Relaxed structures: PdSn with Au on 6 of 12 Pd sites

The cell and atoms relaxed within their starting symmetry. The learned potential PET-MAD chose the sites of any additives.

The crystal (Au2Pd2Sn4), relaxed in r2SCAN:
{"group": "Pmma", "cell": {"a": 5.657, "b": 4.157, "c": 7.275}, "sites": [["Au", "2a", 0, 0, 0], ["Pd", "2d", 0, 0.5, 0.5], ["Sn", "2e", 0.25, 0, 0.3471], ["Sn", "2f", 0.25, 0.5, 0.8186]]}
